Relaxed structures: amorphous Sr0.7Zr0.3O1.3 on 4H-SiC

The learned potential PET-MAD made the insulator by melting and quenching. DFT then relaxed each cell, the stacks only partly.

A periodic stack with two interfaces, and hydrogen caps where the channel is cut (C120H24O64Si120Sr28Zr12), relaxed in r2SCAN:
368
Lattice="9.2284 5.328 0 -9.2284 5.328 0 0 0 48.3194" pbc="T T T"
Si -3.041 5.278 0.007
C -7.684 4.471 0.502
C 0.005 7.069 0.489
C 3.087 7.138 0.539
C 3.089 1.783 0.62
Si -1.52 2.648 0.587
C 1.554 4.394 0.602
C 4.608 4.47 0.633
C -3.09 7.088 0.566
C -1.574 9.732 0.586
C 0.019 1.75 0.66
C -4.58 4.441 0.674
C -1.506 4.433 0.706
C 6.156 7.099 0.696
Si 0.007 7.098 2.443
Si 3.083 1.782 2.493
Si -7.689 4.439 2.453
Si -4.615 4.445 2.523
Si 1.548 4.431 2.486
Si 4.614 4.439 2.5
Si -3.085 7.104 2.474
Si 3.072 7.116 2.465
Si -1.547 9.748 2.481
Si 0.02 1.764 2.576
Si -1.532 4.455 2.587
Si 6.137 7.094 2.586
C -1.538 0.888 3.142
C 1.538 0.888 3.142
C -6.152 3.552 3.142
C -3.076 3.552 3.142
C 0 3.552 3.142
C 3.076 3.552 3.142
C 6.152 3.552 3.142
C -4.614 6.216 3.142
C -1.538 6.216 3.142
C 1.538 6.216 3.142
C 4.614 6.216 3.142
C 0 8.88 3.142
Si -1.538 0.888 5.036
Si 1.538 0.888 5.036
Si -6.152 3.552 5.036
Si -3.076 3.552 5.036
Si 0 3.552 5.036
Si 3.076 3.552 5.036
Si 6.152 3.552 5.036
Si -4.614 6.216 5.036
Si -1.538 6.216 5.036
Si 1.538 6.216 5.036
Si 4.614 6.216 5.036
Si 0 8.88 5.036
C -3.076 1.776 5.666
C 0 1.776 5.666
C 3.076 1.776 5.666
C -7.69 4.44 5.666
C -4.614 4.44 5.666
C -1.538 4.44 5.666
C 1.538 4.44 5.666
C 4.614 4.44 5.666
C 7.69 4.44 5.666
C -3.076 7.104 5.666
C 0 7.104 5.666
C 3.076 7.104 5.666
Si -3.076 1.776 7.554
Si 0 1.776 7.554
Si 3.076 1.776 7.554
Si -7.69 4.44 7.554
Si -4.614 4.44 7.554
Si -1.538 4.44 7.554
Si 1.538 4.44 7.554
Si 4.614 4.44 7.554
Si 7.69 4.44 7.554
Si -3.076 7.104 7.554
Si 0 7.104 7.554
Si 3.076 7.104 7.554
C 0 0 8.178
C -4.614 2.664 8.178
C -1.538 2.664 8.178
C 1.538 2.664 8.178
C 4.614 2.664 8.178
C -6.152 5.328 8.178
C -3.076 5.328 8.178
C 0 5.328 8.178
C 3.076 5.328 8.178
C 6.152 5.328 8.178
C -1.538 7.992 8.178
C 1.538 7.992 8.178
Si 0 0 10.071
Si -4.614 2.664 10.071
Si -1.538 2.664 10.071
Si 1.538 2.664 10.071
Si 4.614 2.664 10.071
Si -6.152 5.328 10.071
Si -3.076 5.328 10.071
Si 0 5.328 10.071
Si 3.076 5.328 10.071
Si 6.152 5.328 10.071
Si -1.538 7.992 10.071
Si 1.538 7.992 10.071
C -3.076 1.776 10.702
C 0 1.776 10.702
C 3.076 1.776 10.702
C -7.69 4.44 10.702
C -4.614 4.44 10.702
C -1.538 4.44 10.702
C 1.538 4.44 10.702
C 4.614 4.44 10.702
C 7.69 4.44 10.702
C -3.076 7.104 10.702
C 0 7.104 10.702
C 3.076 7.104 10.702
H -3.076 1.776 11.772
H 0 1.776 11.772
H 3.076 1.776 11.772
H -7.69 4.44 11.772
H -4.614 4.44 11.772
H -1.538 4.44 11.772
H 1.538 4.44 11.772
H 4.614 4.44 11.772
H 7.69 4.44 11.772
H -3.076 7.104 11.772
H 0 7.104 11.772
H 3.076 7.104 11.772
H -3.076 1.776 15.632
H 0 1.776 15.632
H 3.076 1.776 15.632
H -7.69 4.44 15.632
H -4.614 4.44 15.632
H -1.538 4.44 15.632
H 1.538 4.44 15.632
H 4.614 4.44 15.632
H 7.69 4.44 15.632
H -3.076 7.104 15.632
H 0 7.104 15.632
H 3.076 7.104 15.632
C -3.076 1.776 16.702
C 0 1.776 16.702
C 3.076 1.776 16.702
C -7.69 4.44 16.702
C -4.614 4.44 16.702
C -1.538 4.44 16.702
C 1.538 4.44 16.702
C 4.614 4.44 16.702
C 7.69 4.44 16.702
C -3.076 7.104 16.702
C 0 7.104 16.702
C 3.076 7.104 16.702
Si 0 0 17.333
Si -4.614 2.664 17.333
Si -1.538 2.664 17.333
Si 1.538 2.664 17.333
Si 4.614 2.664 17.333
Si -6.152 5.328 17.333
Si -3.076 5.328 17.333
Si 0 5.328 17.333
Si 3.076 5.328 17.333
Si 6.152 5.328 17.333
Si -1.538 7.992 17.333
Si 1.538 7.992 17.333
C 0 0 19.227
C -4.614 2.664 19.227
C -1.538 2.664 19.227
C 1.538 2.664 19.227
C 4.614 2.664 19.227
C -6.152 5.328 19.227
C -3.076 5.328 19.227
C 0 5.328 19.227
C 3.076 5.328 19.227
C 6.152 5.328 19.227
C -1.538 7.992 19.227
C 1.538 7.992 19.227
Si -3.076 1.776 19.85
Si 0 1.776 19.85
Si 3.076 1.776 19.85
Si -7.69 4.44 19.85
Si -4.614 4.44 19.85
Si -1.538 4.44 19.85
Si 1.538 4.44 19.85
Si 4.614 4.44 19.85
Si 7.69 4.44 19.85
Si -3.076 7.104 19.85
Si 0 7.104 19.85
Si 3.076 7.104 19.85
C -3.076 1.776 21.738
C 0 1.776 21.738
C 3.076 1.776 21.738
C -7.69 4.44 21.738
C -4.614 4.44 21.738
C -1.538 4.44 21.738
C 1.538 4.44 21.738
C 4.614 4.44 21.738
C 7.69 4.44 21.738
C -3.076 7.104 21.738
C 0 7.104 21.738
C 3.076 7.104 21.738
Si -1.538 0.888 22.369
Si 1.538 0.888 22.369
Si -6.152 3.552 22.369
Si -3.076 3.552 22.369
Si 0 3.552 22.369
Si 3.076 3.552 22.369
Si 6.152 3.552 22.369
Si -4.614 6.216 22.369
Si -1.538 6.216 22.369
Si 1.538 6.216 22.369
Si 4.614 6.216 22.369
Si 0 8.88 22.369
C -1.538 0.888 24.262
C 1.538 0.888 24.262
C -6.152 3.552 24.262
C -3.076 3.552 24.262
C 0 3.552 24.262
C 3.076 3.552 24.262
C 6.152 3.552 24.262
C -4.614 6.216 24.262
C -1.538 6.216 24.262
C 1.538 6.216 24.262
C 4.614 6.216 24.262
C 0 8.88 24.262
Si -4.609 4.433 24.841
Si 1.527 9.764 24.84
Si -3.076 1.778 24.907
Si -0.01 1.78 24.921
Si 3.074 1.787 24.853
Si -1.531 4.441 24.916
Si 1.541 4.438 24.922
Si 4.623 4.441 24.941
Si 7.682 4.442 24.925
Si -3.071 7.114 24.906
Si -0.009 7.096 24.914
Si 3.079 7.094 24.885
C 1.519 9.758 26.747
C -3.081 1.811 26.794
C -0.013 1.773 26.821
C 3.06 1.782 26.767
C -4.622 4.433 26.754
C -1.537 4.444 26.808
C 1.561 4.428 26.813
C 7.68 4.448 26.822
C -3.089 7.118 26.776
C -0.02 7.1 26.806
C 3.081 7.104 26.753
C 4.628 4.446 26.868
Si -6.17 5.325 27
Si 1.536 7.966 27.346
Si -3.083 5.353 27.393
Si 4.595 7.99 27.396
Si -0.01 10.645 27.45
Si 1.522 2.65 27.47
Si -1.542 2.68 27.468
Si 0.023 5.309 27.463
Si 3.084 5.352 27.467
Si 6.174 5.39 27.491
Si -4.626 7.966 27.471
Si -1.566 7.996 27.48
O -3.244 5.328 28.974
O 1.609 8.017 28.959
O -1.579 2.64 29.135
O 1.571 2.555 29.085
O -4.671 2.722 29.059
O 0.094 5.237 29.073
O 3.088 5.545 29.097
O 6.24 5.621 29.116
O -4.774 7.825 29.077
O -1.643 7.988 29.119
O 0.114 10.52 29.052
Zr 2.9 7.41 30.418
Zr -3.131 2.192 30.458
Sr 5.734 3.754 30.469
Sr -1.639 5.861 30.504
Sr 0.13 1.516 30.635
Sr 1.735 4.375 30.566
Sr -4.913 5.764 30.602
Sr 0.085 8.777 30.645
O -6.45 3.883 31.229
O -3.142 3.941 31.345
O 4.494 6.495 31.36
O 1.329 6.667 31.538
O -2.981 7.274 31.989
O -2.083 1.44 32.222
O -6.003 7.008 32.646
O 0.127 10.312 32.556
O 0.335 2.863 32.852
Sr -1.999 3.929 33.403
Sr -6.796 4.707 33.432
Sr 5.01 5.755 33.512
Zr -0.729 0.919 33.795
Zr 2.176 2.725 33.901
Sr 1.038 6.547 33.948
O 2.691 4.727 33.967
Sr -3.62 6.849 34.245
O -4.289 4.473 34.618
O -1.161 5.871 34.679
O 1.076 1.089 34.77
O 7.125 5.118 34.959
O -1.576 2.446 35.268
O 2.391 8.38 35.289
O 3.362 2.482 35.571
O 4.734 6.756 35.659
Zr -5.056 3.435 36.05
Sr 3.372 4.748 36.494
Zr 6.663 6.589 36.564
Sr -1.413 4.634 36.702
Sr 1.632 1.345 37.043
Sr -1.702 8.797 37.017
O -2.875 6.614 37.284
O 0.938 4.085 37.541
O -0.886 0.569 37.574
O -3.337 2.909 37.56
O -5.497 4.91 37.57
O 5.705 4.838 37.722
Zr -4.42 6.524 38.521
O 3.369 2.715 38.732
O 3.289 5.574 38.894
Zr 1.686 4.216 39.36
Sr -4.969 3.167 39.488
Zr 4.893 4.371 39.541
O -3.335 7.968 39.715
Sr -0.893 1.077 39.858
O -4.643 5.486 40.246
O 0.712 2.782 40.43
O -8.361 5.076 40.619
O 0.862 5.544 40.677
O 6.232 5.273 40.896
O 3.318 4.2 41.102
Sr 2.795 1.692 41.398
O -3.078 2.961 41.351
O 2.555 7.834 41.409
Zr 2.475 5.839 41.956
Sr -2.535 7.73 42.05
Zr 1.219 9.209 42.072
Sr -0.587 4.198 42.153
Zr 6.015 6.644 42.382
Sr -4.284 4.858 42.57
O -6.786 4.984 43.138
O 4.222 6.369 43.144
O -4.65 7.269 43.128
O -0.377 8.682 43.187
O -2.071 5.643 43.323
O 1.437 5.247 43.504
O -1.879 1.55 43.777
Sr -0.182 6.609 45.097
Sr 2.768 3.62 45.204
Sr 7.366 4.576 45.212
Sr -3.827 6.534 45.404
Sr 3.481 7.142 45.402
Sr -7.607 5.255 45.471
Sr -1.859 2.954 45.986
O -1.661 7.919 46.54
O 1.522 8.1 46.49
O 1.45 2.364 46.634
O -0.059 4.889 46.646
O -4.245 2.797 46.718
O 4.521 2.882 46.664
O 2.966 5.346 46.673
O -5.74 5.415 46.674
O 8.92 5.477 46.678
O 6.05 5.615 46.693
O -2.778 5.057 46.752
Si 1.552 2.61 48.245
Si 0.033 5.226 48.23
Si -1.571 7.952 48.191
Si 1.533 8.016 48.155
Si -4.552 2.717 48.306
Si 4.593 2.718 48.278
Si 3.067 5.328 48.291
Si 6.12 5.348 48.279
Si 9.149 5.322 48.284
Si -6.041 5.359 48.276

A periodic stack with two interfaces, and hydrogen caps where the channel is cut (C120H24O64Si120Sr28Zr12), relaxed in r2SCAN:
368
Lattice="9.2284 5.328 0 -9.2284 5.328 0 0 0 49.8529" pbc="T T T"
Si 4.636 2.689 0.015
Si -6.194 5.285 0.035
Si 1.544 2.672 0.464
C -0.005 1.77 0.632
C -4.626 4.45 0.605
C -1.575 4.441 0.571
C 1.52 4.452 0.645
C 4.616 4.453 0.593
C 7.689 4.46 0.644
C -6.138 7.085 0.64
C -3.058 7.119 0.574
C -0.011 7.078 0.574
C 3.072 7.087 0.624
C 6.148 7.101 0.583
C 1.518 9.743 0.63
Si -4.613 4.437 2.497
Si -1.553 4.446 2.473
Si 4.624 4.449 2.49
Si -3.063 7.107 2.481
Si -0.008 7.096 2.475
Si 3.08 7.099 2.498
Si 6.148 7.104 2.484
Si -1.539 9.766 2.506
Si 1.533 9.753 2.513
Si -0.012 1.771 2.558
Si 1.532 4.455 2.553
Si -6.14 7.095 2.569
C -1.538 0.888 3.142
C 1.538 0.888 3.142
C -6.152 3.552 3.142
C -3.076 3.552 3.142
C 0 3.552 3.142
C 3.076 3.552 3.142
C 6.152 3.552 3.142
C -4.614 6.216 3.142
C -1.538 6.216 3.142
C 1.538 6.216 3.142
C 4.614 6.216 3.142
C 0 8.88 3.142
Si -1.538 0.888 5.036
Si 1.538 0.888 5.036
Si -6.152 3.552 5.036
Si -3.076 3.552 5.036
Si 0 3.552 5.036
Si 3.076 3.552 5.036
Si 6.152 3.552 5.036
Si -4.614 6.216 5.036
Si -1.538 6.216 5.036
Si 1.538 6.216 5.036
Si 4.614 6.216 5.036
Si 0 8.88 5.036
C -3.076 1.776 5.666
C 0 1.776 5.666
C 3.076 1.776 5.666
C -7.69 4.44 5.666
C -4.614 4.44 5.666
C -1.538 4.44 5.666
C 1.538 4.44 5.666
C 4.614 4.44 5.666
C 7.69 4.44 5.666
C -3.076 7.104 5.666
C 0 7.104 5.666
C 3.076 7.104 5.666
Si -3.076 1.776 7.554
Si 0 1.776 7.554
Si 3.076 1.776 7.554
Si -7.69 4.44 7.554
Si -4.614 4.44 7.554
Si -1.538 4.44 7.554
Si 1.538 4.44 7.554
Si 4.614 4.44 7.554
Si 7.69 4.44 7.554
Si -3.076 7.104 7.554
Si 0 7.104 7.554
Si 3.076 7.104 7.554
C 0 0 8.178
C -4.614 2.664 8.178
C -1.538 2.664 8.178
C 1.538 2.664 8.178
C 4.614 2.664 8.178
C -6.152 5.328 8.178
C -3.076 5.328 8.178
C 0 5.328 8.178
C 3.076 5.328 8.178
C 6.152 5.328 8.178
C -1.538 7.992 8.178
C 1.538 7.992 8.178
Si 0 0 10.071
Si -4.614 2.664 10.071
Si -1.538 2.664 10.071
Si 1.538 2.664 10.071
Si 4.614 2.664 10.071
Si -6.152 5.328 10.071
Si -3.076 5.328 10.071
Si 0 5.328 10.071
Si 3.076 5.328 10.071
Si 6.152 5.328 10.071
Si -1.538 7.992 10.071
Si 1.538 7.992 10.071
C -3.076 1.776 10.702
C 0 1.776 10.702
C 3.076 1.776 10.702
C -7.69 4.44 10.702
C -4.614 4.44 10.702
C -1.538 4.44 10.702
C 1.538 4.44 10.702
C 4.614 4.44 10.702
C 7.69 4.44 10.702
C -3.076 7.104 10.702
C 0 7.104 10.702
C 3.076 7.104 10.702
H -3.076 1.776 11.772
H 0 1.776 11.772
H 3.076 1.776 11.772
H -7.69 4.44 11.772
H -4.614 4.44 11.772
H -1.538 4.44 11.772
H 1.538 4.44 11.772
H 4.614 4.44 11.772
H 7.69 4.44 11.772
H -3.076 7.104 11.772
H 0 7.104 11.772
H 3.076 7.104 11.772
H -3.076 1.776 15.632
H 0 1.776 15.632
H 3.076 1.776 15.632
H -7.69 4.44 15.632
H -4.614 4.44 15.632
H -1.538 4.44 15.632
H 1.538 4.44 15.632
H 4.614 4.44 15.632
H 7.69 4.44 15.632
H -3.076 7.104 15.632
H 0 7.104 15.632
H 3.076 7.104 15.632
C -3.076 1.776 16.702
C 0 1.776 16.702
C 3.076 1.776 16.702
C -7.69 4.44 16.702
C -4.614 4.44 16.702
C -1.538 4.44 16.702
C 1.538 4.44 16.702
C 4.614 4.44 16.702
C 7.69 4.44 16.702
C -3.076 7.104 16.702
C 0 7.104 16.702
C 3.076 7.104 16.702
Si 0 0 17.333
Si -4.614 2.664 17.333
Si -1.538 2.664 17.333
Si 1.538 2.664 17.333
Si 4.614 2.664 17.333
Si -6.152 5.328 17.333
Si -3.076 5.328 17.333
Si 0 5.328 17.333
Si 3.076 5.328 17.333
Si 6.152 5.328 17.333
Si -1.538 7.992 17.333
Si 1.538 7.992 17.333
C 0 0 19.227
C -4.614 2.664 19.227
C -1.538 2.664 19.227
C 1.538 2.664 19.227
C 4.614 2.664 19.227
C -6.152 5.328 19.227
C -3.076 5.328 19.227
C 0 5.328 19.227
C 3.076 5.328 19.227
C 6.152 5.328 19.227
C -1.538 7.992 19.227
C 1.538 7.992 19.227
Si -3.076 1.776 19.85
Si 0 1.776 19.85
Si 3.076 1.776 19.85
Si -7.69 4.44 19.85
Si -4.614 4.44 19.85
Si -1.538 4.44 19.85
Si 1.538 4.44 19.85
Si 4.614 4.44 19.85
Si 7.69 4.44 19.85
Si -3.076 7.104 19.85
Si 0 7.104 19.85
Si 3.076 7.104 19.85
C -3.076 1.776 21.738
C 0 1.776 21.738
C 3.076 1.776 21.738
C -7.69 4.44 21.738
C -4.614 4.44 21.738
C -1.538 4.44 21.738
C 1.538 4.44 21.738
C 4.614 4.44 21.738
C 7.69 4.44 21.738
C -3.076 7.104 21.738
C 0 7.104 21.738
C 3.076 7.104 21.738
Si -1.538 0.888 22.368
Si 1.538 0.888 22.368
Si -6.152 3.552 22.368
Si -3.076 3.552 22.368
Si 0 3.552 22.368
Si 3.076 3.552 22.368
Si 6.152 3.552 22.368
Si -4.614 6.216 22.368
Si -1.538 6.216 22.368
Si 1.538 6.216 22.368
Si 4.614 6.216 22.368
Si 0 8.88 22.368
C -1.538 0.888 24.262
C 1.538 0.888 24.262
C -6.152 3.552 24.262
C -3.076 3.552 24.262
C 0 3.552 24.262
C 3.076 3.552 24.262
C 6.152 3.552 24.262
C -4.614 6.216 24.262
C -1.538 6.216 24.262
C 1.538 6.216 24.262
C 4.614 6.216 24.262
C 0 8.88 24.262
Si 7.691 4.453 24.848
Si -3.09 7.089 24.843
Si 0.014 7.098 24.832
Si -3.069 1.772 24.945
Si 0.007 1.786 24.921
Si -7.678 4.446 24.912
Si -4.616 4.431 24.936
Si -1.537 4.426 24.902
Si 1.531 4.444 24.896
Si 4.595 4.449 24.93
Si -6.153 7.102 24.916
Si 3.083 7.115 24.917
C 0.01 7.108 26.742
C 0.025 1.811 26.807
C -4.615 4.426 26.842
C -1.539 4.434 26.775
C 7.697 4.445 26.773
C -7.683 4.45 26.8
C 1.508 4.489 26.755
C 4.573 4.455 26.838
C -6.136 7.101 26.789
C -3.087 7.073 26.758
C 3.082 7.138 26.802
C -3.03 1.751 26.859
Si -1.552 7.977 26.922
Si 0.035 0.046 27.41
Si 1.586 2.732 27.431
Si -3.063 5.278 27.438
Si -0.038 5.335 27.397
Si -4.616 7.988 27.435
Si 1.539 8.012 27.421
Si -1.49 2.691 27.518
Si -6.153 5.341 27.493
Si 6.135 5.282 27.488
Si 2.999 5.384 27.451
Si 4.659 7.957 27.512
O 1.737 2.931 28.997
O 9.179 5.353 29.016
O -0.174 5.548 29.027
O -4.411 7.888 29.021
O 6.233 5.022 29.089
O -2.985 5.241 29.06
O -6.205 5.324 29.138
O 2.78 5.55 29.07
O 4.746 7.839 29.125
O 1.348 7.926 29.055
O -1.402 2.863 29.16
Sr -0.942 8.781 29.924
Sr 1.189 1.416 30.519
Sr 4.147 4.251 30.518
Zr 1.287 6.15 30.505
Sr 3.182 8.713 30.534
Zr -1.594 4.659 30.575
Sr -4.48 6.274 30.647
Sr 6.635 6.712 30.67
O -2.153 6.473 31.407
O 0.274 4.647 31.472
O 0.624 7.771 31.637
O 3.088 2.384 31.883
O -2.537 3.488 31.863
O 2.759 5.977 31.855
O 8.641 5.603 31.973
O 5.86 4.591 32.39
O -5.547 4.312 32.907
Sr -1.562 8.181 32.964
Sr 1.871 3.95 33.194
Sr 2.209 7.919 33.552
Zr -0.413 0.539 33.88
Sr -5.657 6.554 33.898
Sr -3.519 3.215 34.178
Zr 5.303 5.008 34.22
O 1.087 1.71 34.471
O 4.175 6.733 34.598
O 0.268 9.468 34.635
O 3.781 3.81 34.727
O 7.069 6.381 34.73
O -2.674 8.884 35.097
O -5.348 6.163 36.312
Sr -7.57 5.698 36.521
Sr -0.85 8.455 36.661
Sr 4.886 3.021 36.801
O -3.558 3.097 36.88
Sr 3.736 7.002 37.014
O 1.693 8.397 37.181
Sr 6.979 6.557 37.601
Sr -3.935 5.157 37.907
O 5.035 5.176 37.907
O -2.403 7.125 37.989
O -0.071 10.18 38.385
Zr 1.583 9.081 39.018
O -6.505 5.442 39.322
O 3.031 7.595 39.683
O -2.427 1.419 40.029
Sr -1.79 7.202 40.235
Sr 4.957 5.239 40.3
O 0.584 8.331 40.635
O -3.693 5.476 40.654
Sr 8.454 5.297 40.926
Zr -5.591 5.749 41.141
Sr -3.267 3.131 41.35
O -2.627 9.075 41.416
Zr 2.359 7.439 41.562
O 1.676 5.716 42.037
O -6.264 4.197 42.165
O 4.283 6.933 42.213
O -5.688 7.288 42.322
O 0.247 1.191 42.825
Sr 2.096 3.717 43.404
Sr -3.419 8.249 43.523
O -2.682 2.559 43.573
O 4.352 4.649 44.073
Zr 5.008 6.526 44.112
Zr -0.89 1.777 44.306
Sr -7.179 5.304 44.334
O 0.016 3.385 44.981
O 6.642 6.073 45.417
O 1.499 8.545 45.503
O -1.977 8.603 45.574
O 0.011 0.597 45.683
O 3.984 7.098 45.661
O 3.225 2.082 45.781
O -5.086 4.622 45.856
Sr -2.98 3.274 46.637
Sr -0.171 6.97 46.634
Sr 4.416 4.525 46.663
Zr 7.801 4.788 46.774
Zr 2.946 8.475 46.784
Zr -4.961 6.275 47.035
Sr 0.781 2.617 47.163
O 0.004 5.125 48.142
O 6.248 5.262 48.141
O -3.268 5.406 48.094
O -0.016 0.081 48.229
O -1.423 2.591 48.191
O -4.698 2.723 48.21
O 2.914 5.222 48.201
O -6.272 5.331 48.217
O -4.719 7.927 48.241
O 1.58 7.955 48.212
O -1.404 8.267 48.176
Si -0.036 5.291 49.739
Si -1.553 2.668 49.795
Si -3.102 5.35 49.754
Si 3.058 5.321 49.785
Si 6.174 5.325 49.79
Si -1.509 8.047 49.782
Si 1.534 7.954 49.843
Si 4.594 7.985 49.833
Si -0.006 10.632 49.838
